Relaxed structures from a DFT study of the reaction O-H* + AlMe2(OiPr) → O-AlMe(OiPr)* + CH4 (first ligand exchange) on hydroxylated hexagonal La2O3(0001), with 10.0 OH per nm²

They can include metastable forms and reference structures, such as a clean host or a free molecule. Learned potentials proposed many of the starting structures, and made any amorphous part.

A slab (AlC5H25La36O61), relaxed in r2SCAN+rVV10 with the first 45 atoms held:
128
Lattice="11.7859 0 0 -5.893 10.2069 0 0 0 30" pbc="T T F"
O 1.963 1.134 6
O 5.891 1.134 6
O 9.82 1.134 6
O -0.001 4.536 6
O 3.927 4.536 6
O 7.856 4.536 6
O -1.966 7.938 6
O 1.963 7.938 6
O 5.891 7.938 6
La -0.001 2.267 6.603
La 3.928 2.267 6.603
La 7.856 2.267 6.603
La -1.965 5.67 6.603
La 1.963 5.67 6.603
La 5.892 5.67 6.603
La -3.93 9.072 6.603
La -0.001 9.072 6.603
La 3.928 9.072 6.603
O 3.926 0 8.106
O 7.855 0 8.106
O 11.784 0 8.106
O 1.962 3.402 8.106
O 5.891 3.402 8.106
O 9.82 3.402 8.106
O -0.002 6.805 8.106
O 3.926 6.805 8.106
O 7.855 6.805 8.106
La 1.96 1.131 9.585
La 5.888 1.131 9.585
La 9.817 1.131 9.585
La -0.005 4.533 9.585
La 3.924 4.533 9.585
La 7.853 4.533 9.585
La -1.969 7.936 9.585
La 1.96 7.936 9.585
La 5.888 7.936 9.585
O -0.004 2.265 10.241
O 3.924 2.265 10.241
O 7.853 2.265 10.241
O -1.968 5.668 10.241
O 1.96 5.668 10.241
O 5.889 5.668 10.241
O -3.933 9.07 10.241
O -0.004 9.07 10.241
O 3.924 9.07 10.241
O 5.885 1.049 12.031
O 1.889 1.165 12.037
O 9.884 1.168 12.045
O 5.884 7.926 11.957
O 3.974 4.573 12.095
O 7.789 4.574 12.081
O -1.917 7.892 12.126
O 1.934 7.91 12.13
O 0.002 4.551 12.261
La 3.899 2.223 12.67
La 7.873 2.227 12.692
La -2.052 5.631 12.74
La 2.042 5.648 12.745
La 5.888 5.772 12.723
La -3.982 9.089 12.743
La -0.002 9.069 12.656
La -0.009 2.228 12.828
La 3.996 9.107 12.755
O 5.857 2.839 14.171
O 5.972 9.87 14.165
O 2.496 3.199 14.333
O 9.244 3.269 14.323
O -4.034 7.166 14.301
O 4.033 7.237 14.306
O 3.66 0.213 14.428
O 8.102 0.299 14.477
H 5.884 3.698 14.671
O 0.031 8.712 15.021
O 1.713 5.842 15.122
O -1.655 5.885 15.102
O 5.872 5.216 15.247
O -0.043 2.341 15.389
La 5.887 0.839 15.664
La 5.89 7.797 15.722
La 2.005 1.357 15.783
La 3.692 4.641 15.836
La 8.091 4.73 15.798
La 9.677 1.448 15.928
La -2.027 8.028 15.895
La 2.078 7.993 15.927
La -0.005 4.646 16.147
O 4.229 2.335 16.723
O 7.444 2.465 16.698
O 4.174 9.336 16.654
O -4.178 9.377 16.807
O 3.876 6.579 17.264
O -3.845 6.689 17.294
O 0.063 6.9 17.265
O 1.881 3.626 17.371
O -1.934 3.761 17.361
O -1.216 9.695 17.514
H -4.072 8.911 17.642
H 4.073 9.459 17.607
H 4.247 2.353 17.685
H 7.4 2.433 17.661
O 1.349 9.782 17.661
H 0.375 9.581 17.802
H 0.2 0.462 18.218
H 9.573 3.325 18.172
H 8.027 6.496 18.232
H 3.841 6.72 18.214
H 0.014 7.181 18.183
H -1.726 10.152 18.186
H 2.025 3.572 18.319
H 0.012 2.229 18.367
O 9.423 1.02 18.679
C 0.017 1.284 18.917
Al 7.859 0.283 19.203
H 5.559 1.493 19.447
C 10.481 1.09 19.638
H 0.846 1.311 19.63
H 6.812 2.723 19.561
C 6.573 1.683 19.821
H 3.037 8.292 20.095
H 10.521 0.136 20.185
H -1.565 3.177 20.158
C 2.302 9.014 20.476
C 10.226 2.199 20.649
H 1.382 8.445 20.656
H 6.496 1.67 20.914
H 9.263 2.061 21.146
H -0.781 2.211 21.414
H 2.662 9.33 21.461

A slab (AlC5H25La36O61), relaxed in r2SCAN+rVV10 with the first 45 atoms held:
128
Lattice="11.7859 0 0 -5.893 10.2069 0 0 0 30" pbc="T T F"
O 1.963 1.134 6
O 5.891 1.134 6
O 9.82 1.134 6
O -0.001 4.536 6
O 3.927 4.536 6
O 7.856 4.536 6
O -1.966 7.938 6
O 1.963 7.938 6
O 5.891 7.938 6
La -0.001 2.267 6.603
La 3.928 2.267 6.603
La 7.856 2.267 6.603
La -1.965 5.67 6.603
La 1.963 5.67 6.603
La 5.892 5.67 6.603
La -3.93 9.072 6.603
La -0.001 9.072 6.603
La 3.928 9.072 6.603
O 3.926 0 8.106
O 7.855 0 8.106
O 11.784 0 8.106
O 1.962 3.402 8.106
O 5.891 3.402 8.106
O 9.82 3.402 8.106
O -0.002 6.805 8.106
O 3.926 6.805 8.106
O 7.855 6.805 8.106
La 1.96 1.131 9.585
La 5.888 1.131 9.585
La 9.817 1.131 9.585
La -0.005 4.533 9.585
La 3.924 4.533 9.585
La 7.853 4.533 9.585
La -1.969 7.936 9.585
La 1.96 7.936 9.585
La 5.888 7.936 9.585
O -0.004 2.265 10.241
O 3.924 2.265 10.241
O 7.853 2.265 10.241
O -1.968 5.668 10.241
O 1.96 5.668 10.241
O 5.889 5.668 10.241
O -3.933 9.07 10.241
O -0.004 9.07 10.241
O 3.924 9.07 10.241
O 5.885 1.05 12.033
O 1.892 1.164 12.033
O 9.884 1.171 12.044
O 5.884 7.928 11.954
O 3.973 4.57 12.097
O 7.784 4.57 12.083
O -1.915 7.89 12.119
O 1.934 7.915 12.129
O 0 4.55 12.27
La 3.896 2.222 12.672
La 7.874 2.227 12.696
La -2.057 5.633 12.736
La 2.043 5.65 12.739
La 5.885 5.777 12.724
La -3.978 9.086 12.743
La -0.003 9.07 12.659
La -0.006 2.225 12.831
La 4 9.109 12.755
O 5.856 2.834 14.186
O 5.992 9.864 14.169
O 2.465 3.19 14.326
O 9.242 3.268 14.334
O -4.04 7.16 14.301
O 4.037 7.25 14.299
O 3.654 0.2 14.425
O 8.106 0.297 14.482
H 5.878 3.702 14.671
O 0.029 8.71 15.022
O 1.72 5.842 15.108
O -1.66 5.893 15.088
O 5.86 5.213 15.238
O -0.067 2.315 15.397
La 5.882 0.839 15.676
La 5.89 7.796 15.727
La 1.984 1.332 15.773
La 3.684 4.625 15.836
La 8.08 4.731 15.79
La -2.024 8.022 15.906
La 2.084 7.987 15.919
La 9.651 1.443 15.953
La -0.004 4.631 16.098
O 4.2 2.315 16.717
O 7.413 2.481 16.729
O 4.176 9.337 16.67
O -4.194 9.38 16.838
O 3.876 6.561 17.246
O -1.934 3.761 17.335
O -3.84 6.675 17.295
O 0.054 6.872 17.253
O 1.862 3.619 17.359
O -1.209 9.688 17.528
H 4.156 9.431 17.632
O 1.348 9.78 17.616
H 4.168 2.326 17.679
H 7.534 2.36 17.678
H -4.069 8.924 17.676
H 0.37 9.592 17.778
H -0.021 1.935 18.079
H 9.623 3.558 18.245
H 7.999 6.514 18.241
H 3.783 6.745 18.186
H 0 7.141 18.174
H -1.668 10.152 18.23
H 1.976 3.607 18.312
O 9.359 0.981 18.737
H 0.152 0.339 18.85
C -0.082 1.393 19.028
Al 2.068 10.157 19.226
C 10.317 1.523 19.636
H 6.23 1.845 19.634
H 0.679 1.81 19.693
H 2.062 7.587 19.652
H 3.72 8.185 19.717
H 10.101 2.598 19.778
C 2.684 8.425 19.995
C 6.583 0.98 20.213
H 5.7 0.356 20.4
C 10.28 0.884 21.019
H 4.679 10.041 20.971
H 2.658 8.401 21.089
H 6.891 1.37 21.189
H 9.284 0.946 21.462
H 10.973 1.403 21.684

A slab (AlC5H25La36O61), relaxed in r2SCAN+rVV10 with the first 45 atoms held:
128
Lattice="11.7859 0 0 -5.893 10.2069 0 0 0 30" pbc="T T F"
O 1.963 1.134 6
O 5.891 1.134 6
O 9.82 1.134 6
O -0.001 4.536 6
O 3.927 4.536 6
O 7.856 4.536 6
O -1.966 7.938 6
O 1.963 7.938 6
O 5.891 7.938 6
La -0.001 2.267 6.603
La 3.928 2.267 6.603
La 7.856 2.267 6.603
La -1.965 5.67 6.603
La 1.963 5.67 6.603
La 5.892 5.67 6.603
La -3.93 9.072 6.603
La -0.001 9.072 6.603
La 3.928 9.072 6.603
O 3.926 0 8.106
O 7.855 0 8.106
O 11.784 0 8.106
O 1.962 3.402 8.106
O 5.891 3.402 8.106
O 9.82 3.402 8.106
O -0.002 6.805 8.106
O 3.926 6.805 8.106
O 7.855 6.805 8.106
La 1.96 1.131 9.585
La 5.888 1.131 9.585
La 9.817 1.131 9.585
La -0.005 4.533 9.585
La 3.924 4.533 9.585
La 7.853 4.533 9.585
La -1.969 7.936 9.585
La 1.96 7.936 9.585
La 5.888 7.936 9.585
O -0.004 2.265 10.241
O 3.924 2.265 10.241
O 7.853 2.265 10.241
O -1.968 5.668 10.241
O 1.96 5.668 10.241
O 5.889 5.668 10.241
O -3.933 9.07 10.241
O -0.004 9.07 10.241
O 3.924 9.07 10.241
O 5.894 1.051 12.022
O 1.901 1.181 12.027
O 9.873 1.174 12.028
O 5.892 7.925 11.954
O 3.99 4.572 12.088
O 7.799 4.57 12.104
O -1.933 7.897 12.13
O 1.91 7.893 12.145
O -0.011 4.548 12.275
La 3.91 2.223 12.682
La 7.874 2.219 12.687
La -2.047 5.639 12.748
La 2.038 5.625 12.727
La 5.889 5.78 12.722
La -4.002 9.12 12.745
La -0.013 9.074 12.661
La 3.992 9.112 12.733
La -0.004 2.2 12.852
O 5.858 9.963 14.079
O 5.903 2.799 14.203
O 2.525 3.231 14.335
O 9.283 3.207 14.34
O 4.026 7.192 14.29
O -4.035 7.26 14.322
O 3.657 0.257 14.424
O 8.123 0.181 14.458
H 5.888 3.667 14.679
O -0.041 8.685 15.026
O -1.718 5.85 15.144
O 1.656 5.869 15.098
O 5.907 5.214 15.229
O 0.031 2.358 15.439
La 5.85 0.807 15.727
La 8.084 4.63 15.84
La 3.695 4.71 15.805
La 5.885 7.771 15.759
La 2.106 8.026 15.777
La 2.121 1.421 15.886
La 9.761 1.375 15.859
La -2.119 8.025 15.882
La -0.007 4.648 16.139
O 7.541 2.318 16.723
O 4.353 2.526 16.711
O 4.135 9.3 16.652
O -4.399 9.431 16.744
O 7.886 6.641 17.239
O 3.859 6.591 17.256
O -0.014 7.051 17.343
O -1.908 3.712 17.389
O 1.885 3.666 17.387
O -1.758 9.999 17.367
H -3.928 9.355 17.582
H 4.015 9.495 17.597
O 1.142 9.614 17.613
H 7.685 2.244 17.674
H 4.286 2.333 17.652
H 0.516 8.858 17.695
H -0.238 1.867 18.158
H 7.887 6.676 18.199
H 3.798 6.868 18.173
H -1.378 10.068 18.248
H 9.696 3.51 18.31
H 2.148 3.717 18.31
H 0.02 6.899 18.294
H 0.058 0.252 18.841
O 9.223 0.654 18.774
C -0.262 1.271 19.076
H 6.186 2.163 19.225
Al 1.738 10.154 19.237
C 10.131 1.251 19.688
H 0.46 1.716 19.765
H 2.437 7.715 19.847
C 6.43 1.366 19.94
H 9.814 2.293 19.876
H 5.471 0.943 20.267
H 0.787 8.041 20.341
C 1.793 8.481 20.299
H 6.841 1.869 20.824
H 4.538 9.698 20.904
C 10.148 0.539 21.034
H 2.117 8.587 21.337
H 9.169 0.569 21.514
H 10.866 1.014 21.705

A slab (AlC5H25La36O61), relaxed in r2SCAN+rVV10 with the first 45 atoms held:
128
Lattice="11.7859 0 0 -5.893 10.2069 0 0 0 30" pbc="T T F"
O 1.963 1.134 6
O 5.892 1.134 6
O 9.82 1.134 6
O -0.001 4.536 6
O 3.927 4.536 6
O 7.856 4.536 6
O -1.966 7.938 6
O 1.963 7.938 6
O 5.892 7.938 6
La -0.001 2.267 6.603
La 3.928 2.267 6.603
La 7.856 2.267 6.603
La -1.965 5.67 6.603
La 1.963 5.67 6.603
La 5.892 5.67 6.603
La -3.93 9.072 6.603
La -0.001 9.072 6.603
La 3.928 9.072 6.603
O 3.926 0 8.106
O 7.855 0 8.106
O 11.784 0 8.106
O 1.962 3.402 8.106
O 5.891 3.402 8.106
O 9.82 3.402 8.106
O -0.002 6.805 8.106
O 3.926 6.805 8.106
O 7.855 6.805 8.106
La 1.96 1.131 9.585
La 5.888 1.131 9.585
La 9.817 1.131 9.585
La -0.005 4.533 9.585
La 3.924 4.533 9.585
La 7.853 4.533 9.585
La -1.969 7.936 9.585
La 1.96 7.936 9.585
La 5.888 7.936 9.585
O -0.004 2.265 10.241
O 3.924 2.265 10.241
O 7.853 2.265 10.241
O -1.968 5.668 10.241
O 1.96 5.668 10.241
O 5.889 5.668 10.241
O -3.933 9.07 10.241
O -0.004 9.07 10.241
O 3.924 9.07 10.241
O 5.885 1.048 12.032
O 1.889 1.165 12.038
O 9.886 1.169 12.043
O 5.885 7.929 11.954
O 3.974 4.568 12.094
O 7.787 4.57 12.082
O -1.918 7.892 12.12
O 1.932 7.912 12.131
O 0.003 4.552 12.262
La 3.898 2.221 12.672
La 7.876 2.226 12.692
La -2.054 5.632 12.738
La 2.046 5.649 12.741
La 5.886 5.776 12.721
La -3.979 9.087 12.744
La -0.006 9.069 12.658
La -0.009 2.232 12.83
La 3.997 9.108 12.754
O 5.862 2.83 14.184
O 5.979 9.859 14.178
O 2.484 3.191 14.331
O 9.252 3.264 14.316
O -4.039 7.157 14.293
O 4.033 7.24 14.292
O 3.655 0.197 14.428
O 8.114 0.29 14.483
H 5.878 3.7 14.667
O 0.029 8.711 15.023
O 1.716 5.837 15.115
O -1.655 5.892 15.097
O 5.86 5.21 15.233
O -0.053 2.327 15.393
La 5.889 0.838 15.676
La 5.893 7.792 15.718
La 1.992 1.338 15.778
La 3.687 4.628 15.84
La 8.084 4.725 15.783
La 9.672 1.44 15.941
La -2.024 8.025 15.91
La 2.082 7.986 15.912
La -0.008 4.637 16.128
O 4.211 2.319 16.719
O 7.427 2.474 16.724
O 4.18 9.338 16.682
O -4.19 9.378 16.831
O 3.892 6.575 17.243
O -1.942 3.768 17.327
O -3.845 6.677 17.28
O 0.07 6.886 17.262
O 1.868 3.615 17.372
O -1.2 9.695 17.53
H 4.133 9.283 17.644
O 1.357 9.778 17.627
H 4.18 2.322 17.681
H 7.556 2.367 17.675
H -4.081 8.926 17.674
H 0.38 9.602 17.797
H 9.547 3.341 18.137
H 8.01 6.486 18.22
H 3.83 6.75 18.187
H 0.016 7.166 18.179
H -1.669 10.147 18.234
H -0.001 2.162 18.327
H 1.992 3.595 18.324
H 0.064 0.392 18.475
O 9.309 1.177 18.718
C -0.087 1.324 19.026
Al 2.131 10.2 19.197
H 4.029 8.375 19.59
C 10.338 1.344 19.701
H 2.414 7.669 19.682
H 0.716 1.419 19.762
H 6.204 1.728 19.842
H -1.486 3.51 19.916
C 3.002 8.562 19.934
C 6.632 0.836 20.32
H 10.297 0.495 20.401
H 5.796 0.149 20.502
C 10.125 2.613 20.517
H 9.108 2.646 20.91
H 3.062 8.581 21.027
H 6.985 1.154 21.306
H -0.967 2.643 21.36

A slab (AlC4H21La36O61), relaxed in r2SCAN+rVV10 with the first 45 atoms held:
123
Lattice="11.7859 0 0 -5.893 10.2069 0 0 0 30" pbc="T T F"
O 1.963 1.134 6
O 5.891 1.134 6
O 9.82 1.134 6
O -0.001 4.536 6
O 3.927 4.536 6
O 7.856 4.536 6
O -1.966 7.938 6
O 1.963 7.938 6
O 5.891 7.938 6
La -0.001 2.267 6.603
La 3.928 2.267 6.603
La 7.856 2.267 6.603
La -1.965 5.67 6.603
La 1.963 5.67 6.603
La 5.892 5.67 6.603
La -3.93 9.072 6.603
La -0.001 9.072 6.603
La 3.928 9.072 6.603
O 3.926 0 8.106
O 7.855 0 8.106
O 11.784 0 8.106
O 1.962 3.402 8.106
O 5.891 3.402 8.106
O 9.82 3.402 8.106
O -0.002 6.805 8.106
O 3.926 6.805 8.106
O 7.855 6.805 8.106
La 1.96 1.131 9.585
La 5.888 1.131 9.585
La 9.817 1.131 9.585
La -0.005 4.533 9.585
La 3.924 4.533 9.585
La 7.853 4.533 9.585
La -1.969 7.936 9.585
La 1.96 7.936 9.585
La 5.888 7.936 9.585
O -0.004 2.265 10.241
O 3.924 2.265 10.241
O 7.853 2.265 10.241
O -1.968 5.668 10.241
O 1.96 5.668 10.241
O 5.889 5.668 10.241
O -3.933 9.07 10.241
O -0.004 9.07 10.241
O 3.924 9.07 10.241
O 5.891 1.039 12.012
O 9.886 1.17 12.037
O 5.889 7.95 11.962
O 1.89 1.166 12.052
O 4.001 4.561 12.095
O 7.788 4.58 12.098
O -1.947 7.893 12.136
O 1.916 7.89 12.145
O -0.002 4.559 12.239
La 3.923 2.209 12.678
La 7.866 2.223 12.682
La 2.058 5.623 12.729
La 5.889 5.801 12.75
La -0.017 9.067 12.661
La 3.973 9.102 12.739
La -0.008 2.25 12.798
La -2.052 5.624 12.755
La -3.99 9.094 12.767
O 5.895 2.748 14.227
O 2.57 3.193 14.334
O 9.271 3.237 14.29
O 4.048 7.206 14.284
O 5.83 9.901 14.265
O 3.638 0.189 14.447
O 8.131 0.194 14.414
O -4.08 7.281 14.36
H 5.902 3.641 14.667
O -0.006 8.689 15.013
O 1.706 5.801 15.086
O -1.72 5.861 15.135
O 5.904 5.165 15.21
O 0.033 2.383 15.334
La 5.934 0.782 15.749
La 9.814 1.336 15.762
La 2.049 1.38 15.795
La 3.723 4.635 15.827
La 5.832 7.864 15.792
La 2.078 7.956 15.806
La 8.092 4.634 15.853
La -2.067 8.018 15.933
La -0.011 4.65 16.171
O 4.274 2.329 16.742
O 7.567 2.319 16.734
O 4.013 9.349 16.858
O -4.19 9.43 16.893
O 3.916 6.549 17.218
O -1.891 3.693 17.333
O 7.886 6.655 17.282
O 0.072 6.88 17.255
O 1.897 3.602 17.362
O -1.145 9.69 17.572
H 7.785 2.132 17.657
H 4.233 2.341 17.703
O 1.512 9.669 17.669
H -4.121 9.001 17.751
H 9.635 3.112 18.055
H 3.882 6.881 18.119
H 0.035 7.238 18.146
H 0.625 9.558 18.065
H -1.778 10.136 18.139
H 7.931 6.511 18.232
H 2.051 3.616 18.309
Al 3.169 9.678 18.365
H 0.105 2.239 18.547
H 0.231 0.484 18.771
O 9.437 1.17 18.771
C 0 1.429 19.274
H 2.786 7.513 19.746
C 10.368 1.409 19.828
H -1.61 3.571 19.92
C 3.356 8.439 19.89
H 0.735 1.585 20.07
H 4.39 8.146 20.109
H 10.294 0.586 20.554
C 10.021 2.697 20.559
H 2.964 8.88 20.813
H 8.979 2.681 20.88
H -1.135 2.814 21.444

A slab (AlC4H21La36O61), relaxed in r2SCAN+rVV10 with the first 45 atoms held:
123
Lattice="11.7859 0 0 -5.893 10.2069 0 0 0 30" pbc="T T F"
O 1.963 1.134 6
O 5.891 1.134 6
O 9.82 1.134 6
O -0.001 4.536 6
O 3.927 4.536 6
O 7.856 4.536 6
O -1.966 7.938 6
O 1.963 7.938 6
O 5.891 7.938 6
La -0.001 2.267 6.603
La 3.928 2.267 6.603
La 7.856 2.267 6.603
La -1.965 5.67 6.603
La 1.963 5.67 6.603
La 5.892 5.67 6.603
La -3.93 9.072 6.603
La -0.001 9.072 6.603
La 3.928 9.072 6.603
O 3.926 0 8.106
O 7.855 0 8.106
O 11.784 0 8.106
O 1.962 3.402 8.106
O 5.891 3.402 8.106
O 9.82 3.402 8.106
O -0.002 6.805 8.106
O 3.926 6.805 8.106
O 7.855 6.805 8.106
La 1.96 1.131 9.585
La 5.888 1.131 9.585
La 9.817 1.131 9.585
La -0.005 4.533 9.585
La 3.924 4.533 9.585
La 7.853 4.533 9.585
La -1.969 7.936 9.585
La 1.96 7.936 9.585
La 5.888 7.936 9.585
O -0.004 2.265 10.241
O 3.924 2.265 10.241
O 7.853 2.265 10.241
O -1.968 5.668 10.241
O 1.96 5.668 10.241
O 5.889 5.668 10.241
O -3.933 9.07 10.241
O -0.004 9.07 10.241
O 3.924 9.07 10.241
O 5.893 1.039 12.012
O 9.887 1.172 12.038
O 5.887 7.951 11.961
O 1.89 1.163 12.051
O 3.996 4.563 12.097
O 7.785 4.578 12.097
O -1.943 7.889 12.132
O 1.92 7.893 12.146
O -0.002 4.559 12.24
La 3.922 2.209 12.673
La 7.866 2.223 12.684
La 2.055 5.624 12.732
La 5.888 5.802 12.748
La -0.017 9.066 12.661
La 3.976 9.107 12.741
La -0.007 2.25 12.801
La -2.054 5.625 12.753
La -3.987 9.088 12.764
O 5.885 2.748 14.225
O 2.552 3.188 14.324
O 9.258 3.243 14.297
O -4.079 7.247 14.347
O 4.046 7.229 14.289
O 5.872 9.899 14.261
O 3.646 0.174 14.434
O 8.137 0.208 14.426
H 5.895 3.642 14.663
O 0.009 8.687 15.013
O 1.715 5.795 15.099
O -1.704 5.866 15.131
O 5.886 5.162 15.203
O 0.008 2.382 15.341
La 5.932 0.783 15.745
La 2.029 1.361 15.763
La 9.786 1.358 15.796
La 3.717 4.613 15.836
La 8.084 4.659 15.832
La 5.836 7.866 15.79
La 2.091 7.956 15.813
La -2.051 8.018 15.932
La -0.009 4.65 16.181
O 4.25 2.302 16.734
O 7.539 2.354 16.736
O 4.034 9.346 16.87
O -4.162 9.426 16.88
O 3.933 6.539 17.207
O -1.907 3.715 17.334
O 7.88 6.663 17.274
O 0.083 6.883 17.262
O 1.882 3.573 17.367
O -1.125 9.679 17.575
H 7.748 2.138 17.655
H 4.192 2.313 17.694
H -4.12 9.012 17.748
O 1.533 9.709 17.659
H 9.561 3.216 18.09
H 3.892 6.866 18.109
H 0.033 7.254 18.147
H 0.65 9.585 18.061
H -1.776 10.129 18.119
H 0.246 1.589 18.235
H 7.912 6.535 18.227
H 2.016 3.563 18.318
Al 3.184 9.668 18.377
O 9.449 1.159 18.771
H 0.098 0.09 19.176
C 0.037 1.181 19.229
H 2.688 7.438 19.596
C 10.438 1.616 19.684
H -1.366 2.716 19.675
C 3.243 8.351 19.85
H 0.811 1.54 19.913
H 4.246 8.039 20.164
H 2.753 8.749 20.744
C 10.149 1.175 21.112
H 10.298 0.101 21.231
H 9.117 1.412 21.378
H -0.974 1.692 21.809

A slab (AlC4H21La36O61), relaxed in r2SCAN+rVV10 with the first 45 atoms held:
123
Lattice="11.7859 0 0 -5.893 10.2069 0 0 0 30" pbc="T T F"
O 1.963 1.134 6
O 5.891 1.134 6
O 9.82 1.134 6
O -0.001 4.536 6
O 3.927 4.536 6
O 7.856 4.536 6
O -1.966 7.938 6
O 1.963 7.938 6
O 5.891 7.938 6
La -0.001 2.267 6.603
La 3.928 2.267 6.603
La 7.856 2.267 6.603
La -1.965 5.67 6.603
La 1.963 5.67 6.603
La 5.892 5.67 6.603
La -3.93 9.072 6.603
La -0.001 9.072 6.603
La 3.928 9.072 6.603
O 3.926 0 8.106
O 7.855 0 8.106
O 11.784 0 8.106
O 1.962 3.402 8.106
O 5.891 3.402 8.106
O 9.82 3.402 8.106
O -0.002 6.805 8.106
O 3.926 6.805 8.106
O 7.855 6.805 8.106
La 1.96 1.131 9.585
La 5.888 1.131 9.585
La 9.817 1.131 9.585
La -0.005 4.533 9.585
La 3.924 4.533 9.585
La 7.853 4.533 9.585
La -1.969 7.936 9.585
La 1.96 7.936 9.585
La 5.888 7.936 9.585
O -0.004 2.265 10.241
O 3.924 2.265 10.241
O 7.853 2.265 10.241
O -1.968 5.668 10.241
O 1.96 5.668 10.241
O 5.889 5.668 10.241
O -3.933 9.07 10.241
O -0.004 9.07 10.241
O 3.924 9.07 10.241
O 5.892 1.04 12.01
O 9.887 1.17 12.036
O 5.889 7.951 11.962
O 1.889 1.166 12.051
O 4.001 4.561 12.093
O 7.788 4.58 12.098
O -1.947 7.892 12.134
O 1.917 7.891 12.145
O -0.002 4.559 12.238
La 3.923 2.208 12.678
La 7.867 2.223 12.683
La 2.058 5.622 12.729
La -0.017 9.068 12.661
La 3.973 9.103 12.74
La -0.009 2.251 12.798
La -2.052 5.624 12.755
La 5.888 5.802 12.75
La -3.99 9.094 12.767
O 5.894 2.747 14.227
O 2.566 3.194 14.331
O 9.273 3.235 14.289
O 4.049 7.206 14.284
O 5.832 9.901 14.268
O 3.639 0.189 14.443
O 8.132 0.195 14.413
O -4.081 7.28 14.36
H 5.901 3.641 14.666
O -0.006 8.69 15.012
O 1.705 5.801 15.086
O -1.719 5.86 15.133
O 5.904 5.162 15.207
O 0.031 2.383 15.336
La 5.931 0.783 15.749
La 9.811 1.337 15.765
La 2.046 1.378 15.792
La 3.722 4.633 15.826
La 5.831 7.865 15.794
La 2.078 7.957 15.805
La 8.092 4.635 15.851
La -2.067 8.017 15.931
La -0.011 4.651 16.172
O 4.272 2.328 16.741
O 7.565 2.323 16.733
O 4.012 9.347 16.859
O -4.187 9.431 16.894
O 3.917 6.547 17.218
O -1.893 3.696 17.333
O 7.886 6.656 17.28
O 0.07 6.881 17.255
O 1.897 3.599 17.36
O -1.145 9.69 17.572
H 7.778 2.136 17.658
H 4.224 2.339 17.701
H -4.119 8.992 17.748
O 1.511 9.671 17.667
H 9.633 3.115 18.057
H 3.88 6.877 18.12
H 0.029 7.243 18.144
H 0.624 9.559 18.063
H -1.78 10.133 18.139
H 7.929 6.51 18.23
H 2.056 3.615 18.307
Al 3.167 9.678 18.366
H 0.105 2.244 18.559
H 0.23 0.489 18.779
O 9.438 1.17 18.769
C -0.003 1.432 19.284
H 2.78 7.514 19.747
C 10.363 1.409 19.832
H -1.618 3.57 19.926
C 3.35 8.441 19.893
H 0.728 1.585 20.083
H 4.381 8.149 20.12
H 10.288 0.585 20.556
C 10.011 2.695 20.563
H 2.951 8.884 20.813
H 8.966 2.677 20.879
H -1.15 2.812 21.451

A slab (AlC4H21La36O61), relaxed in r2SCAN+rVV10 with the first 45 atoms held:
123
Lattice="11.7859 0 0 -5.893 10.2069 0 0 0 30" pbc="T T F"
O 1.963 1.134 6
O 5.892 1.134 6
O 9.82 1.134 6
O -0.001 4.536 6
O 3.927 4.536 6
O 7.856 4.536 6
O -1.966 7.938 6
O 1.963 7.938 6
O 5.892 7.938 6
La -0.001 2.267 6.603
La 3.928 2.267 6.603
La 7.856 2.267 6.603
La -1.965 5.67 6.603
La 1.963 5.67 6.603
La 5.892 5.67 6.603
La -3.93 9.072 6.603
La -0.001 9.072 6.603
La 3.928 9.072 6.603
O 3.926 0 8.106
O 7.855 0 8.106
O 11.784 0 8.106
O 1.962 3.402 8.106
O 5.891 3.402 8.106
O 9.82 3.402 8.106
O -0.002 6.805 8.106
O 3.926 6.805 8.106
O 7.855 6.805 8.106
La 1.96 1.131 9.585
La 5.888 1.131 9.585
La 9.817 1.131 9.585
La -0.005 4.533 9.585
La 3.924 4.533 9.585
La 7.853 4.533 9.585
La -1.969 7.936 9.585
La 1.96 7.936 9.585
La 5.888 7.936 9.585
O -0.004 2.265 10.241
O 3.924 2.265 10.241
O 7.853 2.265 10.241
O -1.968 5.668 10.241
O 1.96 5.668 10.241
O 5.889 5.668 10.241
O -3.933 9.07 10.241
O -0.004 9.07 10.241
O 3.924 9.07 10.241
O 5.891 1.04 12.009
O 9.887 1.17 12.037
O 5.889 7.951 11.961
O 1.889 1.166 12.052
O 4.001 4.561 12.093
O 7.788 4.58 12.097
O -1.947 7.893 12.135
O 1.917 7.89 12.145
O -0.002 4.561 12.238
La 3.924 2.208 12.677
La 7.866 2.222 12.682
La 2.06 5.622 12.73
La -0.016 9.067 12.661
La 3.972 9.102 12.739
La -0.008 2.252 12.796
La -2.054 5.624 12.755
La 5.889 5.802 12.751
La -3.989 9.093 12.767
O 5.894 2.743 14.227
O 2.571 3.194 14.333
O 9.267 3.235 14.29
O 4.048 7.206 14.283
O 5.831 9.899 14.271
O 3.64 0.187 14.442
O 8.13 0.195 14.41
O -4.083 7.278 14.358
H 5.901 3.637 14.666
O -0.005 8.687 15.013
O 1.706 5.797 15.089
O -1.72 5.859 15.135
O 5.903 5.159 15.209
O 0.031 2.384 15.328
La 5.932 0.78 15.75
La 9.812 1.335 15.759
La 2.046 1.376 15.788
La 3.723 4.63 15.832
La 5.83 7.867 15.793
La 2.077 7.953 15.807
La 8.091 4.632 15.854
La -2.066 8.015 15.933
La -0.012 4.648 16.172
O 4.272 2.324 16.742
O 7.566 2.316 16.735
O -4.186 9.43 16.892
O 4.012 9.351 16.861
O 3.916 6.548 17.218
O -1.891 3.69 17.334
O 7.89 6.655 17.28
O 0.068 6.878 17.256
O 1.892 3.588 17.361
O -1.146 9.688 17.572
H 7.784 2.123 17.657
H 4.222 2.332 17.703
H -4.117 8.994 17.747
O 1.511 9.662 17.67
H 9.632 3.106 18.055
H 3.881 6.879 18.12
H 0.031 7.242 18.144
H 0.624 9.554 18.067
H -1.783 10.131 18.137
H 7.94 6.511 18.23
H 2.044 3.6 18.309
Al 3.167 9.677 18.368
H 0.082 2.268 18.616
O 9.424 1.169 18.777
H 0.22 0.517 18.851
C -0.033 1.46 19.345
H 2.801 7.506 19.745
C 10.321 1.424 19.86
H -1.696 3.583 19.934
C 3.356 8.44 19.895
H 4.39 8.163 20.13
H 0.679 1.627 20.159
H 10.236 0.604 20.587
C 9.935 2.71 20.574
H 2.944 8.876 20.813
H 8.885 2.677 20.869
H -1.245 2.844 21.473
